Relaxed structures from a DFT study of a free-standing (001) film of 11 cation layers cut from rutile (P42/mnm) SnO2; bare

They can include metastable forms, forms that only their symmetry keeps from distorting, and reference structures, such as a clean host or a free molecule. Many lattices were held, and may come from another functional. Learned potentials proposed many of the starting structures, and made any amorphous part.

A film (22 O and 11 Sn atoms), relaxed in r2SCAN+rVV10:
33
Lattice="4.7479 0 0 0 4.7479 0 0 0 30.2" pbc="T T F"
O 1.383 1.37 6.987
O 3.396 3.383 6.987
Sn 0.015 0.003 7.281
Sn 2.388 2.377 8.559
O 3.814 0.953 8.762
O 0.964 3.802 8.762
O 1.467 1.456 10.253
O 3.31 3.299 10.253
Sn 0.014 0.004 10.358
O 3.837 0.931 11.918
Sn 2.388 2.378 11.859
O 0.94 3.827 11.918
Sn 0.015 0.005 13.513
O 1.469 1.459 13.488
O 3.309 3.299 13.488
O 3.84 0.93 15.1
Sn 2.389 2.38 15.1
O 0.939 3.83 15.1
Sn 0.016 0.006 16.687
O 1.47 1.46 16.712
O 3.31 3.3 16.712
O 3.839 0.933 18.282
Sn 2.39 2.381 18.34
O 0.942 3.83 18.282
Sn 0.017 0.008 19.842
O 1.47 1.46 19.947
O 3.313 3.303 19.946
O 3.817 0.957 21.438
O 0.967 3.807 21.438
Sn 2.392 2.382 21.641
Sn 0.019 0.009 22.919
O 1.386 1.376 23.213
O 3.4 3.389 23.212
